Relaxed crystal structures

Zr5O2N5 (C2/m), relaxed in r2SCAN:
{"group": "C2/m", "cell": {"a": 10.513, "b": 3.095, "c": 9.174, "beta": 105.72}, "sites": [["Zr", "2a", 0, 0, 0], ["Zr", "4i", 0.1126, 0, 0.4232], ["Zr", "4i", 0.2979, 0, 0.1912], ["O", "4i", 0.0456, 0, 0.7878], ["N", "2d", 0, 0.5, 0.5], ["N", "4i", 0.2631, 0, 0.6466], ["N", "4i", 0.3434, 0, 0.9463]]}
